Relaxed structures from a DFT study of the etch step *AlF2 + HF(g) → *AlF2-F + H (on 1 N) (HF splitting its H-F bond) on AlN(0001), with three F for every four top Al atoms

They can include metastable forms, forms that only their symmetry keeps from distorting, and reference structures, such as a clean host or a free molecule. Many lattices were held, and may come from another functional. Learned potentials proposed many of the starting structures, and made any amorphous part.

A slab (48 Al, 10 F, 10 H and 48 N atoms), relaxed in r2SCAN+rVV10 with the first 57 atoms held:
116
Lattice="10.7517 0 0 -5.3759 9.3113 0 0 0 25" pbc="T T F"
H 1.787 0.009 6
H -0.885 1.552 6
H 1.787 3.095 6
H 7.163 3.113 6
H 4.49 4.656 6
H 1.787 6.216 6
H 7.163 6.198 6
H -0.885 7.759 6
H 1.787 9.302 6
N 7.169 0.002 7.022
N 4.48 1.552 7.022
N 9.854 1.552 7.023
N 1.793 3.105 7.023
N 7.169 3.102 7.022
N -0.896 4.656 7.022
N 4.478 4.656 7.023
N -3.583 6.209 7.022
N 1.793 6.206 7.023
N -0.898 7.759 7.023
N 4.48 7.759 7.022
N -3.583 9.309 7.023
Al 3.621 0.064 7.586
Al 0.896 1.552 7.617
Al 6.198 1.552 7.586
Al 3.621 3.04 7.586
Al -1.755 3.167 7.586
Al 0.823 4.656 7.586
Al 6.272 4.656 7.617
Al -1.755 6.144 7.586
Al 3.621 6.271 7.586
Al 0.896 7.759 7.617
Al 6.198 7.759 7.586
Al 3.621 9.248 7.586
N 3.584 0 9.481
N 8.96 0 9.481
N 0.896 1.552 9.481
N 6.272 1.552 9.481
N -1.792 3.104 9.481
N 3.584 3.104 9.481
N 0.896 4.656 9.481
N 6.272 4.656 9.481
N -1.792 6.207 9.481
N 3.584 6.207 9.481
N -4.48 7.759 9.481
N 0.896 7.759 9.481
Al 1.792 0 10.069
Al 7.168 0 10.069
Al -0.896 1.552 10.069
Al 4.48 1.552 10.069
Al 1.792 3.104 10.069
Al 7.168 3.104 10.069
Al -0.896 4.656 10.069
Al 4.48 4.656 10.069
Al -3.584 6.207 10.069
Al 1.792 6.207 10.069
Al -0.896 7.759 10.069
Al 4.48 7.759 10.069
N 1.789 3.085 11.93
N 7.158 3.094 11.932
N -0.919 4.64 11.911
N 4.444 4.651 11.922
N -3.592 6.231 11.915
N 1.804 6.22 11.945
N -0.864 7.768 11.935
N 1.788 0.013 11.997
N 7.179 -0.001 11.992
N 4.496 1.535 11.962
N -0.903 1.562 11.982
N 4.5 7.755 12.006
Al 6.249 4.661 12.436
Al 3.584 3.077 12.535
Al 0.88 4.655 12.456
Al -1.786 6.218 12.459
Al 8.974 0 12.629
Al 0.886 1.568 12.601
Al 6.281 1.559 12.628
Al 8.926 3.119 12.594
Al 3.586 6.198 12.612
Al -4.453 7.764 12.647
Al 0.915 7.752 12.612
Al -1.779 9.296 12.603
N 6.197 4.691 14.23
N 0.828 4.659 14.27
N -1.795 6.215 14.28
N 3.572 3.048 14.408
N 9.007 0.004 14.534
N 6.297 1.59 14.549
N 0.769 1.83 14.5
N 8.854 3.203 14.504
N 3.583 6.148 14.536
N 0.96 7.701 14.532
N -1.688 9.223 14.465
N -4.387 7.666 14.59
Al 7.233 6.022 14.901
Al 1.837 3.306 14.975
Al 4.524 4.549 15.002
Al -0.901 4.758 14.955
H 1.099 1.111 15.143
Al 4.471 1.513 15.115
Al 9.724 1.662 15.139
Al 7.021 3.286 15.13
Al 1.755 6.053 15.084
Al -0.829 7.596 15.077
Al 1.812 9.306 15.135
Al 4.521 7.728 15.161
Al -3.139 8.735 15.526
F -0.151 5.893 16.244
F 5.444 3.674 16.314
F 2.241 4.524 16.301
F 7.705 4.917 16.259
F -2.048 7.686 16.479
F 1.444 0.373 16.634
F 4.114 1.366 16.739
F -1.051 1.896 16.786
F 4.536 7.487 16.808
F 1.684 9.205 16.79

A slab (48 Al, 10 F, 10 H and 48 N atoms), relaxed in r2SCAN+rVV10 with the first 57 atoms held:
116
Lattice="10.7517 0 0 -5.3759 9.3113 0 0 0 25" pbc="T T F"
H 1.787 0.009 6
H -0.885 1.552 6
H 1.787 3.095 6
H 7.163 3.113 6
H 4.49 4.656 6
H 1.787 6.216 6
H 7.163 6.198 6
H -0.885 7.759 6
H 1.787 9.302 6
N 7.169 0.002 7.022
N 4.48 1.552 7.022
N 9.854 1.552 7.023
N 1.793 3.105 7.023
N 7.169 3.102 7.022
N -0.896 4.656 7.022
N 4.478 4.656 7.023
N -3.583 6.209 7.022
N 1.793 6.206 7.023
N -0.898 7.759 7.023
N 4.48 7.759 7.022
N -3.583 9.309 7.023
Al 3.621 0.064 7.586
Al 0.896 1.552 7.617
Al 6.198 1.552 7.586
Al 3.621 3.04 7.586
Al -1.755 3.167 7.586
Al 0.823 4.656 7.586
Al 6.272 4.656 7.617
Al -1.755 6.144 7.586
Al 3.621 6.271 7.586
Al 0.896 7.759 7.617
Al 6.198 7.759 7.586
Al 3.621 9.248 7.586
N 3.584 0 9.481
N 8.96 0 9.481
N 0.896 1.552 9.481
N 6.272 1.552 9.481
N -1.792 3.104 9.481
N 3.584 3.104 9.481
N 0.896 4.656 9.481
N 6.272 4.656 9.481
N -1.792 6.207 9.481
N 3.584 6.207 9.481
N -4.48 7.759 9.481
N 0.896 7.759 9.481
Al 1.792 0 10.069
Al 7.168 0 10.069
Al -0.896 1.552 10.069
Al 4.48 1.552 10.069
Al 1.792 3.104 10.069
Al 7.168 3.104 10.069
Al -0.896 4.656 10.069
Al 4.48 4.656 10.069
Al -3.584 6.207 10.069
Al 1.792 6.207 10.069
Al -0.896 7.759 10.069
Al 4.48 7.759 10.069
N 4.507 1.551 11.947
N 1.795 3.068 11.919
N 7.172 3.113 11.949
N -0.909 4.646 11.931
N 4.451 4.662 11.935
N -3.575 6.23 11.924
N -0.878 7.771 11.934
N 7.173 0.009 11.978
N 9.842 1.559 11.978
N 1.79 6.218 11.955
N 4.479 7.739 12.003
N -3.593 9.304 11.963
Al 3.594 0.007 12.547
Al 3.583 3.085 12.529
Al 0.895 4.628 12.472
Al 6.261 4.678 12.47
Al -1.776 6.218 12.513
Al 0.883 1.543 12.58
Al 6.291 1.575 12.616
Al 8.947 3.121 12.626
Al 3.561 6.189 12.631
Al -4.473 7.749 12.612
Al 0.897 7.772 12.591
Al 3.589 9.306 12.62
N 0.899 4.563 14.288
N 6.222 4.757 14.273
N 3.603 0.025 14.408
N 3.583 3.062 14.391
N -1.75 6.233 14.365
N 0.884 1.535 14.464
N 6.307 1.626 14.538
N 0.89 7.767 14.486
N 3.603 9.292 14.512
N -1.823 3.179 14.562
N 3.507 6.126 14.605
N -4.433 7.726 14.552
Al 1.823 0.011 15.033
Al 4.493 1.564 15.044
Al 1.801 3.095 14.99
Al 4.525 4.545 14.995
Al -0.818 4.754 15.02
Al -3.497 6.122 14.98
Al 1.615 6.117 15.029
Al 7.181 0.017 15.118
Al 9.839 1.576 15.119
Al 7.069 3.326 15.145
Al -0.921 7.774 15.066
Al 4.476 7.717 15.156
F 5.43 3.62 16.303
F 7.692 4.931 16.301
F 0.226 5.742 16.279
F 1.966 3.447 16.621
F -1.421 7.79 16.664
F 2.055 0.327 16.757
F 4.102 1.346 16.765
F -0.88 1.685 16.776
F 4.61 7.53 16.804
F 1.681 9.287 16.773
H 3.105 0.795 16.918

A slab (48 Al, 10 F, 10 H and 48 N atoms), relaxed in r2SCAN+rVV10 with the first 57 atoms held:
116
Lattice="10.7517 0 0 -5.3759 9.3113 0 0 0 25" pbc="T T F"
H 1.787 0.009 6
H -0.885 1.552 6
H 1.787 3.095 6
H 7.163 3.113 6
H 4.49 4.656 6
H 1.787 6.216 6
H 7.163 6.198 6
H -0.885 7.759 6
H 1.787 9.302 6
N 7.169 0.002 7.022
N 4.48 1.552 7.022
N 9.854 1.552 7.023
N 1.793 3.105 7.023
N 7.169 3.102 7.022
N -0.896 4.656 7.022
N 4.478 4.656 7.023
N -3.583 6.209 7.022
N 1.793 6.206 7.023
N -0.898 7.759 7.023
N 4.48 7.759 7.022
N -3.583 9.309 7.023
Al 3.621 0.064 7.586
Al 0.896 1.552 7.617
Al 6.198 1.552 7.586
Al 3.621 3.04 7.586
Al -1.755 3.167 7.586
Al 0.823 4.656 7.586
Al 6.272 4.656 7.617
Al -1.755 6.144 7.586
Al 3.621 6.271 7.586
Al 0.896 7.759 7.617
Al 6.198 7.759 7.586
Al 3.621 9.248 7.586
N 3.584 0 9.481
N 8.96 0 9.481
N 0.896 1.552 9.481
N 6.272 1.552 9.481
N -1.792 3.104 9.481
N 3.584 3.104 9.481
N 0.896 4.656 9.481
N 6.272 4.656 9.481
N -1.792 6.207 9.481
N 3.584 6.207 9.481
N -4.48 7.759 9.481
N 0.896 7.759 9.481
Al 1.792 0 10.069
Al 7.168 0 10.069
Al -0.896 1.552 10.069
Al 4.48 1.552 10.069
Al 1.792 3.104 10.069
Al 7.168 3.104 10.069
Al -0.896 4.656 10.069
Al 4.48 4.656 10.069
Al -3.584 6.207 10.069
Al 1.792 6.207 10.069
Al -0.896 7.759 10.069
Al 4.48 7.759 10.069
N 1.794 3.059 11.936
N -0.913 4.655 11.946
N 4.463 4.659 11.945
N -3.565 6.223 11.907
N -0.876 7.77 11.941
N 7.172 0.018 11.97
N -0.889 1.561 11.99
N 4.506 1.552 11.954
N 7.177 3.122 11.956
N 1.782 6.205 11.956
N 4.44 7.739 11.955
N -3.584 9.304 11.952
Al 3.598 0.005 12.55
Al 3.587 3.087 12.541
Al 0.889 4.617 12.49
Al 6.276 4.695 12.506
Al -1.786 6.229 12.546
Al 6.245 7.736 12.514
Al 8.965 -0.001 12.6
Al 0.902 1.522 12.619
Al 6.296 1.586 12.614
Al -1.799 3.12 12.631
Al 3.557 6.183 12.614
Al 0.906 7.774 12.573
N 0.889 4.539 14.319
N 6.255 4.809 14.318
N 6.194 7.7 14.344
N 3.618 0.013 14.43
N 3.59 3.065 14.413
N -1.751 6.277 14.422
N 0.939 1.459 14.55
N 6.321 1.647 14.529
N 0.924 7.776 14.463
N 3.603 9.302 14.486
N -1.801 3.169 14.566
N 3.49 6.114 14.583
Al 4.512 1.575 15.042
Al 1.815 3.069 15.032
Al 4.544 4.561 14.999
Al -0.84 4.755 15.031
Al 1.622 6.113 15.001
Al -3.553 9.121 14.985
Al 7.203 0.042 15.095
Al -0.895 1.554 15.133
Al -3.521 6.264 15.099
Al 4.459 7.709 15.072
Al -0.861 7.791 15.06
Al 7.098 3.364 15.156
F 5.41 3.643 16.324
F 7.75 4.895 16.32
F 0.191 5.81 16.273
F -3.134 7.87 16.296
F 1.968 3.431 16.661
F 4.705 7.505 16.713
F 7.16 0.024 16.759
F 4.392 1.187 16.769
F -0.873 1.661 16.792
F -0.676 8.236 16.791
H 4.573 0.016 16.933

A slab (48 Al, 10 F, 10 H and 48 N atoms), relaxed in r2SCAN+rVV10 with the first 57 atoms held:
116
Lattice="10.7517 0 0 -5.3759 9.3113 0 0 0 25" pbc="T T F"
H 1.787 0.009 6
H -0.885 1.552 6
H 1.787 3.095 6
H 7.163 3.113 6
H 4.49 4.656 6
H 1.787 6.216 6
H 7.163 6.198 6
H -0.885 7.759 6
H 1.787 9.302 6
N 7.169 0.002 7.022
N 4.48 1.552 7.022
N 9.854 1.552 7.023
N 1.793 3.105 7.023
N 7.169 3.102 7.022
N -0.896 4.656 7.022
N 4.478 4.656 7.023
N -3.583 6.209 7.022
N 1.793 6.206 7.023
N -0.898 7.759 7.023
N 4.48 7.759 7.022
N -3.583 9.309 7.023
Al 3.621 0.064 7.586
Al 0.896 1.552 7.617
Al 6.198 1.552 7.586
Al 3.621 3.04 7.586
Al -1.755 3.167 7.586
Al 0.823 4.656 7.586
Al 6.272 4.656 7.617
Al -1.755 6.144 7.586
Al 3.621 6.271 7.586
Al 0.896 7.759 7.617
Al 6.198 7.759 7.586
Al 3.621 9.248 7.586
N 3.584 0 9.481
N 8.96 0 9.481
N 0.896 1.552 9.481
N 6.272 1.552 9.481
N -1.792 3.104 9.481
N 3.584 3.104 9.481
N 0.896 4.656 9.481
N 6.272 4.656 9.481
N -1.792 6.207 9.481
N 3.584 6.207 9.481
N -4.48 7.759 9.481
N 0.896 7.759 9.481
Al 1.792 0 10.069
Al 7.168 0 10.069
Al -0.896 1.552 10.069
Al 4.48 1.552 10.069
Al 1.792 3.104 10.069
Al 7.168 3.104 10.069
Al -0.896 4.656 10.069
Al 4.48 4.656 10.069
Al -3.584 6.207 10.069
Al 1.792 6.207 10.069
Al -0.896 7.759 10.069
Al 4.48 7.759 10.069
N 4.506 1.546 11.94
N 1.799 3.077 11.921
N -0.92 4.628 11.916
N 4.462 4.67 11.928
N -3.586 6.237 11.908
N -0.872 7.768 11.937
N 1.785 0.001 11.966
N -0.893 1.556 12
N 7.169 3.111 11.96
N 1.785 6.219 11.957
N 4.476 7.745 11.994
N 1.788 9.31 11.997
Al 3.594 0.004 12.549
Al 3.599 3.093 12.503
Al 0.881 4.636 12.458
Al 6.266 4.692 12.487
Al -1.789 6.208 12.467
Al 0.913 1.552 12.607
Al 6.28 1.572 12.629
Al 8.942 3.109 12.625
Al 3.562 6.193 12.624
Al -4.474 7.754 12.614
Al 0.892 7.752 12.639
Al 3.584 9.301 12.611
N 3.613 3.086 14.349
N 0.839 4.571 14.265
N 6.242 4.795 14.294
N -1.769 6.19 14.281
N 3.606 0.007 14.409
N 0.951 1.58 14.53
N 6.288 1.623 14.55
N -4.449 7.745 14.531
N 3.598 9.299 14.507
N 8.929 3.131 14.602
N 3.518 6.141 14.569
N 0.866 7.72 14.586
Al 1.871 3.199 14.947
Al 4.53 4.569 14.998
Al -0.87 4.748 14.98
Al -3.463 6.179 15.036
Al -1.008 7.716 15.032
Al 7.162 0.016 15.131
Al -0.884 1.554 15.054
Al 4.457 1.567 15.073
Al 1.652 6.016 15.125
Al 4.473 7.71 15.116
Al -3.516 9.287 15.121
Al 7.042 3.334 15.152
F 5.442 3.662 16.315
F 2.256 4.325 16.318
F 7.753 4.888 16.295
F -0.009 5.717 16.298
F -2.216 7.602 16.342
F 3.88 1.464 16.652
F 7.159 0.069 16.799
F -0.599 1.43 16.792
F 4.54 7.606 16.784
F 1.347 0.191 16.854
H 0.433 0.743 16.962
